Relaxed structures from a DFT study of these cases:
- a 2-atom Au cluster on Mo(110)
- a single Au adatom on Mo(110)
- a 3-atom Au cluster on Mo(110)
- a 4-atom Au cluster on Mo(110)
- a 5-atom Au cluster on Mo(110)
- a 6-atom Au cluster on Mo(110)

They can include metastable forms and reference structures, such as a clean host or a free molecule. Learned potentials proposed many of the starting structures, and made any amorphous part.

A slab (Au5Mo96), relaxed in PBEsol with the first 48 atoms held:
101
Lattice="10.8412 -7.6659 0 7.2275 10.2212 0 0 0 25.0901" pbc="T T F"
Mo 7.227 -5.111 1.991
Mo 9.938 -5.111 1.991
Mo 3.614 -2.555 1.991
Mo 6.324 -2.555 1.991
Mo 9.034 -2.555 1.991
Mo 11.745 -2.555 1.991
Mo 0 0 1.991
Mo 2.71 0 1.991
Mo 5.42 0 1.991
Mo 8.13 0 1.991
Mo 10.841 0 1.991
Mo 13.552 0 1.991
Mo 1.807 2.555 1.991
Mo 4.517 2.555 1.991
Mo 7.227 2.555 1.991
Mo 9.937 2.555 1.991
Mo 12.649 2.555 1.991
Mo 15.359 2.555 1.991
Mo 3.614 5.111 1.991
Mo 6.324 5.111 1.991
Mo 9.035 5.111 1.991
Mo 11.745 5.111 1.991
Mo 5.42 7.666 1.991
Mo 8.13 7.666 1.991
Mo 9.034 -6.388 4.205
Mo 5.42 -3.833 4.205
Mo 8.13 -3.833 4.205
Mo 10.841 -3.833 4.205
Mo 1.807 -1.277 4.205
Mo 4.517 -1.277 4.205
Mo 7.227 -1.278 4.205
Mo 9.938 -1.278 4.205
Mo 12.649 -1.277 4.205
Mo 0.903 1.277 4.205
Mo 3.614 1.277 4.205
Mo 6.324 1.277 4.205
Mo 9.034 1.277 4.205
Mo 11.745 1.277 4.205
Mo 14.455 1.277 4.205
Mo 2.71 3.833 4.205
Mo 5.42 3.833 4.205
Mo 8.13 3.833 4.205
Mo 10.841 3.833 4.205
Mo 13.552 3.833 4.205
Mo 4.517 6.388 4.205
Mo 7.227 6.388 4.205
Mo 9.938 6.388 4.205
Mo 6.324 8.944 4.205
Mo 7.231 -5.114 6.419
Mo 9.925 -5.105 6.426
Mo 12.644 -5.11 6.42
Mo 9.031 -2.553 6.435
Mo 11.743 -2.557 6.418
Mo 3.619 -2.536 6.403
Mo 6.329 -2.538 6.415
Mo -0.001 0 6.419
Mo 2.716 0.003 6.425
Mo 5.433 0.005 6.415
Mo 8.139 0.008 6.404
Mo 10.845 0.002 6.425
Mo 13.556 0.001 6.422
Mo 7.218 2.541 6.397
Mo 4.514 2.554 6.423
Mo 9.923 2.55 6.419
Mo 12.643 2.553 6.429
Mo 15.358 2.554 6.421
Mo 3.616 5.113 6.419
Mo 6.329 5.108 6.438
Mo 9.029 5.098 6.419
Mo 11.741 5.089 6.403
Mo 5.434 7.659 6.427
Mo 8.129 7.668 6.421
Mo 10.835 -3.829 8.544
Mo 13.54 -3.822 8.54
Mo 9.948 -1.276 8.544
Mo 12.658 -1.286 8.54
Mo 0.911 1.278 8.541
Mo 3.612 1.283 8.546
Mo 6.333 1.273 8.528
Mo 9.024 1.281 8.534
Mo 11.746 1.274 8.548
Mo 14.448 1.28 8.542
Mo 5.413 3.83 8.544
Mo 16.24 3.846 8.54
Mo 4.528 6.385 8.543
Mo 9.931 6.421 8.478
Mo 12.672 6.357 8.48
Mo 6.35 8.926 8.541
Mo 8.133 -3.821 8.595
Mo 7.247 -1.255 8.582
Mo 1.794 -1.234 8.588
Mo 4.538 -1.234 8.605
Mo 8.106 3.799 8.583
Mo 10.808 3.79 8.592
Mo 13.565 3.801 8.597
Mo 7.231 6.37 8.608
Au 6.003 -2.5 10.695
Au 12.21 4.885 10.697
Au 9.214 5.101 10.689
Au 10.343 7.927 10.709
Au 10.875 6.156 12.624

A slab (Au6Mo96), relaxed in r2SCAN+rVV10 with the first 48 atoms held:
102
Lattice="10.8887 -7.6995 0 7.2591 10.266 0 0 0 25.2" pbc="T T F"
Mo 7.259 -5.133 2
Mo 9.981 -5.133 2
Mo 3.63 -2.566 2
Mo 6.352 -2.566 2
Mo 9.074 -2.566 2
Mo 11.796 -2.566 2
Mo 0 0 2
Mo 2.722 0 2
Mo 5.444 0 2
Mo 8.166 0 2
Mo 10.889 0 2
Mo 13.611 0 2
Mo 1.815 2.566 2
Mo 4.537 2.566 2
Mo 7.259 2.566 2
Mo 9.981 2.566 2
Mo 12.704 2.566 2
Mo 15.426 2.566 2
Mo 3.63 5.133 2
Mo 6.352 5.133 2
Mo 9.074 5.133 2
Mo 11.796 5.133 2
Mo 5.444 7.7 2
Mo 8.166 7.7 2
Mo 9.074 -6.416 4.223
Mo 5.444 -3.85 4.223
Mo 8.166 -3.85 4.223
Mo 10.889 -3.85 4.223
Mo 1.815 -1.283 4.223
Mo 4.537 -1.283 4.223
Mo 7.259 -1.283 4.223
Mo 9.981 -1.283 4.223
Mo 12.704 -1.283 4.223
Mo 0.907 1.283 4.223
Mo 3.63 1.283 4.223
Mo 6.352 1.283 4.223
Mo 9.074 1.283 4.223
Mo 11.796 1.283 4.223
Mo 14.518 1.283 4.223
Mo 2.722 3.85 4.223
Mo 5.444 3.85 4.223
Mo 8.166 3.85 4.223
Mo 10.889 3.85 4.223
Mo 13.611 3.85 4.223
Mo 4.537 6.416 4.223
Mo 7.259 6.416 4.223
Mo 9.981 6.416 4.223
Mo 6.352 8.983 4.223
Mo 9.972 -5.139 6.443
Mo 3.637 -2.564 6.449
Mo 14.525 -2.544 6.429
Mo 2.714 -0.007 6.447
Mo 4.53 2.544 6.428
Mo 1.808 2.558 6.45
Mo 15.418 2.564 6.449
Mo 18.136 2.557 6.431
Mo 6.358 5.142 6.449
Mo 9.083 5.139 6.443
Mo 5.452 7.706 6.448
Mo 8.178 7.709 6.431
Mo 7.259 -5.132 6.451
Mo 6.358 -2.568 6.455
Mo 9.083 -2.566 6.457
Mo 11.792 -2.56 6.478
Mo 5.432 -0.001 6.456
Mo 8.164 0 6.464
Mo 10.891 0.001 6.464
Mo 13.624 0.001 6.456
Mo 7.264 2.56 6.477
Mo 9.972 2.566 6.458
Mo 12.697 2.568 6.455
Mo 11.796 5.132 6.451
Mo 5.393 3.843 8.516
Mo 2.776 3.854 8.517
Mo 11.744 -6.462 8.589
Mo 10.833 -3.924 8.647
Mo 8.181 -3.85 8.592
Mo 4.529 -1.287 8.588
Mo 7.265 -1.292 8.588
Mo 9.963 -1.26 8.643
Mo 9.091 1.261 8.643
Mo 11.79 1.292 8.588
Mo 14.527 1.287 8.588
Mo 17.235 1.293 8.572
Mo 16.309 3.837 8.578
Mo 8.222 3.924 8.647
Mo 10.873 3.85 8.592
Mo 13.61 3.855 8.585
Mo 10.006 6.428 8.579
Mo 12.704 6.411 8.585
Mo 7.311 6.462 8.589
Mo 9.08 8.973 8.572
Mo 12.767 -1.237 8.652
Mo 3.582 1.222 8.652
Mo 6.287 1.237 8.651
Mo 4.584 6.478 8.653
Au 12.731 -5.056 10.708
Au 11.438 -2.336 10.747
Au 7.612 2.339 10.746
Au 6.316 5.06 10.708
Au 14.3 -2.484 10.825
Au 4.748 2.489 10.824

A slab (Au6Mo96), relaxed in r2SCAN+rVV10 with the first 48 atoms held:
102
Lattice="10.8887 -7.6995 0 7.2591 10.266 0 0 0 25.2" pbc="T T F"
Mo 7.259 -5.133 2
Mo 9.981 -5.133 2
Mo 3.63 -2.566 2
Mo 6.352 -2.566 2
Mo 9.074 -2.566 2
Mo 11.796 -2.566 2
Mo 0 0 2
Mo 2.722 0 2
Mo 5.444 0 2
Mo 8.166 0 2
Mo 10.889 0 2
Mo 13.611 0 2
Mo 1.815 2.566 2
Mo 4.537 2.566 2
Mo 7.259 2.566 2
Mo 9.981 2.566 2
Mo 12.704 2.566 2
Mo 15.426 2.566 2
Mo 3.63 5.133 2
Mo 6.352 5.133 2
Mo 9.074 5.133 2
Mo 11.796 5.133 2
Mo 5.444 7.7 2
Mo 8.166 7.7 2
Mo 9.074 -6.416 4.223
Mo 5.444 -3.85 4.223
Mo 8.166 -3.85 4.223
Mo 10.889 -3.85 4.223
Mo 1.815 -1.283 4.223
Mo 4.537 -1.283 4.223
Mo 7.259 -1.283 4.223
Mo 9.981 -1.283 4.223
Mo 12.704 -1.283 4.223
Mo 0.907 1.283 4.223
Mo 3.63 1.283 4.223
Mo 6.352 1.283 4.223
Mo 9.074 1.283 4.223
Mo 11.796 1.283 4.223
Mo 14.518 1.283 4.223
Mo 2.722 3.85 4.223
Mo 5.444 3.85 4.223
Mo 8.166 3.85 4.223
Mo 10.889 3.85 4.223
Mo 13.611 3.85 4.223
Mo 4.537 6.416 4.223
Mo 7.259 6.416 4.223
Mo 9.981 6.416 4.223
Mo 6.352 8.983 4.223
Mo 12.708 -5.116 6.435
Mo 9.065 -2.585 6.429
Mo 3.626 -2.544 6.449
Mo 11.805 -2.548 6.429
Mo 2.717 0.022 6.442
Mo 8.162 -0.017 6.435
Mo 7.264 2.544 6.442
Mo 15.424 2.548 6.444
Mo 12.705 2.585 6.443
Mo 6.356 5.11 6.449
Mo 11.797 5.152 6.447
Mo 5.444 7.68 6.448
Mo 9.98 -5.138 6.465
Mo 6.354 -2.576 6.455
Mo 14.516 -2.557 6.455
Mo 5.442 -0.003 6.453
Mo 10.89 0.005 6.466
Mo 13.608 0.006 6.459
Mo 4.539 2.57 6.453
Mo 9.983 2.569 6.465
Mo 9.075 5.134 6.461
Mo 14.521 5.126 6.458
Mo 8.165 7.699 6.461
Mo 7.258 10.263 6.465
Mo 8.159 -3.863 8.632
Mo 5.461 -3.838 8.587
Mo 10.925 -3.787 8.579
Mo 13.61 -3.816 8.578
Mo 4.533 -1.255 8.581
Mo 7.26 -1.318 8.578
Mo 9.944 -1.348 8.578
Mo 12.71 -1.27 8.633
Mo 15.409 -1.295 8.587
Mo 1.842 -1.207 8.618
Mo 9.021 1.215 8.612
Mo 0.961 1.35 8.612
Mo 3.629 1.312 8.581
Mo 6.353 1.254 8.581
Mo 14.51 1.274 8.584
Mo 11.836 1.357 8.626
Mo 5.448 3.821 8.581
Mo 8.139 3.772 8.619
Mo 16.294 3.777 8.627
Mo 10.917 3.929 8.619
Mo 13.619 3.859 8.584
Mo 7.237 6.342 8.617
Mo 10.003 6.489 8.616
Mo 6.324 8.904 8.619
Au 9.858 -5.016 10.7
Au 10.997 -0.106 10.698
Au 10.824 -7.653 10.767
Au 10.03 2.532 10.766
Au 9.076 5.125 10.774
Au 8.147 7.719 10.774

A slab (Au6Mo96), relaxed in r2SCAN+rVV10 with the first 48 atoms held:
102
Lattice="10.8887 -7.6995 0 7.2591 10.266 0 0 0 25.2" pbc="T T F"
Mo 7.259 -5.133 2
Mo 9.981 -5.133 2
Mo 3.63 -2.566 2
Mo 6.352 -2.566 2
Mo 9.074 -2.566 2
Mo 11.796 -2.566 2
Mo 0 0 2
Mo 2.722 0 2
Mo 5.444 0 2
Mo 8.166 0 2
Mo 10.889 0 2
Mo 13.611 0 2
Mo 1.815 2.566 2
Mo 4.537 2.566 2
Mo 7.259 2.566 2
Mo 9.981 2.566 2
Mo 12.704 2.566 2
Mo 15.426 2.566 2
Mo 3.63 5.133 2
Mo 6.352 5.133 2
Mo 9.074 5.133 2
Mo 11.796 5.133 2
Mo 5.444 7.7 2
Mo 8.166 7.7 2
Mo 9.074 -6.416 4.223
Mo 5.444 -3.85 4.223
Mo 8.166 -3.85 4.223
Mo 10.889 -3.85 4.223
Mo 1.815 -1.283 4.223
Mo 4.537 -1.283 4.223
Mo 7.259 -1.283 4.223
Mo 9.981 -1.283 4.223
Mo 12.704 -1.283 4.223
Mo 0.907 1.283 4.223
Mo 3.63 1.283 4.223
Mo 6.352 1.283 4.223
Mo 9.074 1.283 4.223
Mo 11.796 1.283 4.223
Mo 14.518 1.283 4.223
Mo 2.722 3.85 4.223
Mo 5.444 3.85 4.223
Mo 8.166 3.85 4.223
Mo 10.889 3.85 4.223
Mo 13.611 3.85 4.223
Mo 4.537 6.416 4.223
Mo 7.259 6.416 4.223
Mo 9.981 6.416 4.223
Mo 6.352 8.983 4.223
Mo 3.642 -2.562 6.446
Mo 6.359 -2.55 6.424
Mo 5.431 -0.008 6.428
Mo 8.152 -0.008 6.439
Mo 9.978 2.548 6.441
Mo 7.254 2.552 6.445
Mo 9.077 5.154 6.436
Mo 7.26 -5.122 6.453
Mo 9.983 -5.135 6.451
Mo 9.078 -2.564 6.452
Mo 11.801 -2.568 6.454
Mo 2.715 -0.001 6.453
Mo 10.876 -0.002 6.452
Mo 13.609 0 6.458
Mo 1.818 2.568 6.452
Mo 4.534 2.569 6.459
Mo 12.707 2.563 6.475
Mo 15.419 2.57 6.457
Mo 18.142 2.564 6.452
Mo 3.643 5.132 6.456
Mo 6.348 5.137 6.457
Mo 11.799 5.141 6.455
Mo 5.446 7.699 6.455
Mo 8.172 7.698 6.468
Mo 10.839 3.843 8.518
Mo 8.161 3.876 8.542
Mo 11.791 -6.41 8.587
Mo 10.894 -3.861 8.586
Mo 5.467 -3.802 8.61
Mo 8.188 -3.84 8.579
Mo 1.818 -1.285 8.592
Mo 4.537 -1.279 8.571
Mo 7.25 -1.281 8.562
Mo 9.982 -1.287 8.586
Mo 12.692 -1.287 8.582
Mo 9.045 1.234 8.648
Mo 3.615 1.28 8.588
Mo 6.307 1.256 8.6
Mo 14.53 1.275 8.628
Mo 17.235 1.285 8.588
Mo 2.739 3.849 8.591
Mo 5.431 3.834 8.639
Mo 16.325 3.853 8.588
Mo 4.558 6.414 8.59
Mo 7.262 6.43 8.65
Mo 10.034 6.465 8.649
Mo 11.753 1.231 8.659
Mo 13.646 3.92 8.654
Au 7.462 2.504 10.722
Au 11.892 5.017 10.734
Au 10.321 2.294 10.822
Au 13.162 2.286 10.773
Au 8.721 5.331 10.76
Au 10.21 4.198 12.71

A slab (Au6Mo96), relaxed in r2SCAN+rVV10 with the first 48 atoms held:
102
Lattice="10.8887 -7.6995 0 7.2591 10.266 0 0 0 25.2" pbc="T T F"
Mo 7.259 -5.133 2
Mo 9.981 -5.133 2
Mo 3.63 -2.566 2
Mo 6.352 -2.566 2
Mo 9.074 -2.566 2
Mo 11.796 -2.566 2
Mo 0 0 2
Mo 2.722 0 2
Mo 5.444 0 2
Mo 8.166 0 2
Mo 10.889 0 2
Mo 13.611 0 2
Mo 1.815 2.566 2
Mo 4.537 2.566 2
Mo 7.259 2.566 2
Mo 9.981 2.566 2
Mo 12.704 2.566 2
Mo 15.426 2.566 2
Mo 3.63 5.133 2
Mo 6.352 5.133 2
Mo 9.074 5.133 2
Mo 11.796 5.133 2
Mo 5.444 7.7 2
Mo 8.166 7.7 2
Mo 9.074 -6.416 4.223
Mo 5.444 -3.85 4.223
Mo 8.166 -3.85 4.223
Mo 10.889 -3.85 4.223
Mo 1.815 -1.283 4.223
Mo 4.537 -1.283 4.223
Mo 7.259 -1.283 4.223
Mo 9.981 -1.283 4.223
Mo 12.704 -1.283 4.223
Mo 0.907 1.283 4.223
Mo 3.63 1.283 4.223
Mo 6.352 1.283 4.223
Mo 9.074 1.283 4.223
Mo 11.796 1.283 4.223
Mo 14.518 1.283 4.223
Mo 2.722 3.85 4.223
Mo 5.444 3.85 4.223
Mo 8.166 3.85 4.223
Mo 10.889 3.85 4.223
Mo 13.611 3.85 4.223
Mo 4.537 6.416 4.223
Mo 7.259 6.416 4.223
Mo 9.981 6.416 4.223
Mo 6.352 8.983 4.223
Mo 10.89 -7.689 6.445
Mo 9.979 -5.131 6.414
Mo 12.694 -5.138 6.445
Mo 11.791 -2.584 6.45
Mo 13.602 0.006 6.404
Mo 7.257 2.569 6.45
Mo 15.44 2.577 6.45
Mo 9.071 5.134 6.449
Mo 6.352 -2.566 6.451
Mo 9.074 -2.564 6.464
Mo 2.723 -0.001 6.457
Mo 5.447 0.001 6.452
Mo 8.174 -0.003 6.459
Mo 10.878 0.002 6.453
Mo 4.531 2.568 6.466
Mo 9.982 2.566 6.454
Mo 12.698 2.576 6.452
Mo 3.628 5.122 6.453
Mo 6.352 5.133 6.457
Mo 11.801 5.127 6.459
Mo 14.516 5.132 6.464
Mo 5.455 7.705 6.453
Mo 8.164 7.705 6.466
Mo 10.888 7.696 6.451
Mo 12.689 -1.246 8.533
Mo 14.478 1.284 8.533
Mo 9.095 -6.386 8.601
Mo 11.786 -6.409 8.57
Mo 10.867 -3.88 8.601
Mo 5.448 -3.845 8.592
Mo 8.159 -3.844 8.59
Mo 1.822 -1.279 8.593
Mo 4.55 -1.293 8.589
Mo 7.256 -1.288 8.592
Mo 9.969 -1.286 8.638
Mo 15.415 -1.275 8.553
Mo 3.628 1.275 8.593
Mo 6.344 1.288 8.586
Mo 9.088 1.27 8.59
Mo 11.772 1.3 8.641
Mo 5.453 3.814 8.637
Mo 10.906 3.841 8.589
Mo 8.135 3.872 8.584
Mo 13.609 3.862 8.638
Mo 7.296 6.42 8.636
Mo 9.974 6.422 8.586
Mo 2.695 3.806 8.663
Mo 6.383 9.023 8.663
Au 12.009 -2.584 10.726
Au 15.515 2.37 10.726
Au 13.243 0.261 10.759
Au 4.058 4.915 10.78
Au 5.794 7.367 10.78
Au 14.79 -0.832 12.657

A slab (Au6Mo96), relaxed in RPBE with the first 48 atoms held:
102
Lattice="10.9981 -7.7769 0 7.3321 10.3691 0 0 0 25.4533" pbc="T T F"
Mo 7.332 -5.185 2.02
Mo 10.081 -5.185 2.02
Mo 3.667 -2.592 2.02
Mo 6.416 -2.592 2.02
Mo 9.165 -2.592 2.02
Mo 11.915 -2.592 2.02
Mo 0 0 2.02
Mo 2.749 0 2.02
Mo 5.499 0 2.02
Mo 8.248 0 2.02
Mo 10.998 0 2.02
Mo 13.748 0 2.02
Mo 1.833 2.592 2.02
Mo 4.583 2.592 2.02
Mo 7.332 2.592 2.02
Mo 10.081 2.592 2.02
Mo 12.832 2.592 2.02
Mo 15.581 2.592 2.02
Mo 3.667 5.185 2.02
Mo 6.416 5.185 2.02
Mo 9.165 5.185 2.02
Mo 11.915 5.185 2.02
Mo 5.499 7.777 2.02
Mo 8.248 7.777 2.02
Mo 9.165 -6.481 4.265
Mo 5.499 -3.889 4.265
Mo 8.248 -3.889 4.265
Mo 10.998 -3.889 4.265
Mo 1.833 -1.296 4.265
Mo 4.583 -1.296 4.265
Mo 7.332 -1.296 4.265
Mo 10.081 -1.296 4.265
Mo 12.832 -1.296 4.265
Mo 0.916 1.296 4.265
Mo 3.667 1.296 4.265
Mo 6.416 1.296 4.265
Mo 9.165 1.296 4.265
Mo 11.915 1.296 4.265
Mo 14.664 1.296 4.265
Mo 2.749 3.889 4.265
Mo 5.499 3.889 4.265
Mo 8.248 3.889 4.265
Mo 10.998 3.889 4.265
Mo 13.748 3.889 4.265
Mo 4.583 6.48 4.265
Mo 7.332 6.48 4.265
Mo 10.081 6.48 4.265
Mo 6.416 9.073 4.265
Mo 7.332 -5.183 6.517
Mo 10.075 -5.189 6.511
Mo 12.824 -5.192 6.517
Mo 3.673 -2.589 6.514
Mo 6.42 -2.592 6.518
Mo 9.175 -2.593 6.521
Mo 11.913 -2.588 6.545
Mo 14.673 -2.573 6.502
Mo 2.74 -0.006 6.509
Mo 5.484 0.004 6.522
Mo 8.245 0 6.524
Mo 11.001 0 6.524
Mo 13.762 -0.004 6.522
Mo 4.574 2.573 6.501
Mo 7.334 2.588 6.545
Mo 10.071 2.593 6.521
Mo 12.826 2.592 6.518
Mo 15.573 2.589 6.515
Mo 18.318 2.583 6.494
Mo 6.423 5.192 6.517
Mo 9.172 5.189 6.51
Mo 11.915 5.182 6.517
Mo 5.509 7.783 6.51
Mo 8.261 7.786 6.494
Mo 17.409 1.304 8.645
Mo 2.798 3.889 8.625
Mo 5.451 3.887 8.624
Mo 9.169 9.065 8.645
Mo 11.868 -6.521 8.663
Mo 8.262 -3.891 8.666
Mo 10.952 -3.949 8.735
Mo 4.569 -1.299 8.665
Mo 7.327 -1.303 8.657
Mo 10.055 -1.268 8.714
Mo 12.883 -1.262 8.737
Mo 3.626 1.244 8.726
Mo 6.363 1.262 8.738
Mo 9.191 1.268 8.716
Mo 11.919 1.302 8.657
Mo 14.677 1.298 8.665
Mo 8.295 3.949 8.735
Mo 10.984 3.892 8.665
Mo 13.749 3.891 8.662
Mo 16.478 3.878 8.655
Mo 4.621 6.532 8.726
Mo 7.379 6.52 8.663
Mo 10.101 6.492 8.654
Mo 12.83 6.478 8.662
Au 12.826 -5.131 10.859
Au 11.459 -2.287 10.905
Au 7.782 2.294 10.905
Au 6.412 5.136 10.859
Au 14.411 -2.443 10.961
Au 4.832 2.446 10.96

A slab (Au6Mo96), relaxed in PBEsol with the first 48 atoms held:
102
Lattice="10.8412 -7.6659 0 7.2275 10.2212 0 0 0 25.0901" pbc="T T F"
Mo 7.227 -5.111 1.991
Mo 9.938 -5.111 1.991
Mo 3.614 -2.555 1.991
Mo 6.324 -2.555 1.991
Mo 9.034 -2.555 1.991
Mo 11.745 -2.555 1.991
Mo 0 0 1.991
Mo 2.71 0 1.991
Mo 5.42 0 1.991
Mo 8.13 0 1.991
Mo 10.841 0 1.991
Mo 13.552 0 1.991
Mo 1.807 2.555 1.991
Mo 4.517 2.555 1.991
Mo 7.227 2.555 1.991
Mo 9.937 2.555 1.991
Mo 12.649 2.555 1.991
Mo 15.359 2.555 1.991
Mo 3.614 5.111 1.991
Mo 6.324 5.111 1.991
Mo 9.035 5.111 1.991
Mo 11.745 5.111 1.991
Mo 5.42 7.666 1.991
Mo 8.13 7.666 1.991
Mo 9.034 -6.388 4.205
Mo 5.42 -3.833 4.205
Mo 8.13 -3.833 4.205
Mo 10.841 -3.833 4.205
Mo 1.807 -1.277 4.205
Mo 4.517 -1.277 4.205
Mo 7.227 -1.278 4.205
Mo 9.938 -1.278 4.205
Mo 12.649 -1.277 4.205
Mo 0.903 1.277 4.205
Mo 3.614 1.277 4.205
Mo 6.324 1.277 4.205
Mo 9.034 1.277 4.205
Mo 11.745 1.277 4.205
Mo 14.455 1.277 4.205
Mo 2.71 3.833 4.205
Mo 5.42 3.833 4.205
Mo 8.13 3.833 4.205
Mo 10.841 3.833 4.205
Mo 13.552 3.833 4.205
Mo 4.517 6.388 4.205
Mo 7.227 6.388 4.205
Mo 9.938 6.388 4.205
Mo 6.324 8.944 4.205
Mo 7.227 -5.109 6.42
Mo 9.93 -5.117 6.411
Mo 12.639 -5.12 6.416
Mo 3.622 -2.553 6.418
Mo 6.331 -2.555 6.424
Mo 9.044 -2.555 6.427
Mo 11.74 -2.548 6.446
Mo 14.464 -2.531 6.396
Mo 2.702 -0.007 6.415
Mo 5.409 -0.001 6.425
Mo 8.13 -0.001 6.435
Mo 10.842 0.001 6.435
Mo 13.564 0.001 6.425
Mo 4.508 2.531 6.395
Mo 7.232 2.548 6.446
Mo 18.057 2.546 6.399
Mo 9.928 2.555 6.428
Mo 12.641 2.555 6.424
Mo 15.351 2.552 6.418
Mo 6.333 5.12 6.415
Mo 9.043 5.117 6.41
Mo 11.745 5.109 6.42
Mo 5.429 7.673 6.415
Mo 8.143 7.676 6.399
Mo 11.696 -6.44 8.548
Mo 5.423 -3.835 8.54
Mo 8.142 -3.837 8.547
Mo 4.507 -1.284 8.544
Mo 7.235 -1.287 8.546
Mo 11.738 1.286 8.545
Mo 14.466 1.284 8.544
Mo 17.161 1.286 8.528
Mo 2.756 3.839 8.469
Mo 5.378 3.826 8.468
Mo 10.83 3.837 8.547
Mo 13.549 3.835 8.54
Mo 16.24 3.822 8.533
Mo 7.277 6.44 8.548
Mo 9.96 6.399 8.533
Mo 9.038 8.935 8.527
Mo 10.791 -3.91 8.602
Mo 9.926 -1.259 8.605
Mo 12.715 -1.23 8.612
Mo 3.563 1.22 8.609
Mo 6.257 1.229 8.612
Mo 9.045 1.259 8.605
Mo 8.181 3.91 8.602
Mo 4.567 6.446 8.609
Au 12.683 -5.024 10.654
Au 11.402 -2.341 10.692
Au 7.565 2.343 10.691
Au 6.283 5.029 10.654
Au 14.242 -2.491 10.768
Au 4.725 2.497 10.767

A slab (Au6Mo96), relaxed in RPBE with the first 48 atoms held:
102
Lattice="10.9981 -7.7769 0 7.3321 10.3691 0 0 0 25.4533" pbc="T T F"
Mo 7.332 -5.185 2.02
Mo 10.081 -5.185 2.02
Mo 3.667 -2.592 2.02
Mo 6.416 -2.592 2.02
Mo 9.165 -2.592 2.02
Mo 11.915 -2.592 2.02
Mo 0 0 2.02
Mo 2.749 0 2.02
Mo 5.499 0 2.02
Mo 8.248 0 2.02
Mo 10.998 0 2.02
Mo 13.748 0 2.02
Mo 1.833 2.592 2.02
Mo 4.583 2.592 2.02
Mo 7.332 2.592 2.02
Mo 10.081 2.592 2.02
Mo 12.832 2.592 2.02
Mo 15.581 2.592 2.02
Mo 3.667 5.185 2.02
Mo 6.416 5.185 2.02
Mo 9.165 5.185 2.02
Mo 11.915 5.185 2.02
Mo 5.499 7.777 2.02
Mo 8.248 7.777 2.02
Mo 9.165 -6.481 4.265
Mo 5.499 -3.889 4.265
Mo 8.248 -3.889 4.265
Mo 10.998 -3.889 4.265
Mo 1.833 -1.296 4.265
Mo 4.583 -1.296 4.265
Mo 7.332 -1.296 4.265
Mo 10.081 -1.296 4.265
Mo 12.832 -1.296 4.265
Mo 0.916 1.296 4.265
Mo 3.667 1.296 4.265
Mo 6.416 1.296 4.265
Mo 9.165 1.296 4.265
Mo 11.915 1.296 4.265
Mo 14.664 1.296 4.265
Mo 2.749 3.889 4.265
Mo 5.499 3.889 4.265
Mo 8.248 3.889 4.265
Mo 10.998 3.889 4.265
Mo 13.748 3.889 4.265
Mo 4.583 6.48 4.265
Mo 7.332 6.48 4.265
Mo 10.081 6.48 4.265
Mo 6.416 9.073 4.265
Mo 7.331 -5.175 6.52
Mo 10.083 -5.186 6.516
Mo 3.679 -2.588 6.508
Mo 6.424 -2.575 6.487
Mo 9.169 -2.589 6.517
Mo 11.918 -2.592 6.52
Mo 2.742 -0.002 6.517
Mo 5.485 -0.009 6.489
Mo 8.235 -0.007 6.505
Mo 10.983 0.003 6.521
Mo 13.743 0 6.521
Mo 1.835 2.595 6.517
Mo 4.58 2.595 6.523
Mo 7.329 2.578 6.514
Mo 10.077 2.575 6.513
Mo 12.833 2.59 6.542
Mo 15.573 2.598 6.52
Mo 18.325 2.589 6.516
Mo 3.68 5.183 6.52
Mo 6.415 5.186 6.524
Mo 9.169 5.202 6.508
Mo 11.92 5.193 6.518
Mo 5.502 7.774 6.517
Mo 8.255 7.773 6.532
Mo 4.583 -1.296 8.646
Mo 7.325 -1.295 8.639
Mo 10.96 3.887 8.611
Mo 9.158 -6.475 8.663
Mo 11.911 -6.474 8.662
Mo 5.514 -3.85 8.684
Mo 8.265 -3.879 8.656
Mo 11.003 -3.896 8.663
Mo 1.836 -1.299 8.668
Mo 10.08 -1.297 8.664
Mo 12.816 -1.297 8.657
Mo 3.654 1.292 8.663
Mo 6.373 1.267 8.667
Mo 9.145 1.26 8.734
Mo 14.684 1.282 8.695
Mo 17.411 1.299 8.666
Mo 2.761 3.884 8.667
Mo 5.482 3.875 8.709
Mo 8.243 3.913 8.652
Mo 13.775 3.947 8.742
Mo 4.602 6.478 8.666
Mo 7.331 6.496 8.729
Mo 10.127 6.524 8.722
Mo 11.877 1.258 8.752
Au 13.387 2.241 10.921
Au 7.476 2.483 10.862
Au 12.041 5.082 10.88
Au 8.788 5.435 10.909
Au 10.44 2.34 10.967
Au 10.326 4.293 12.93
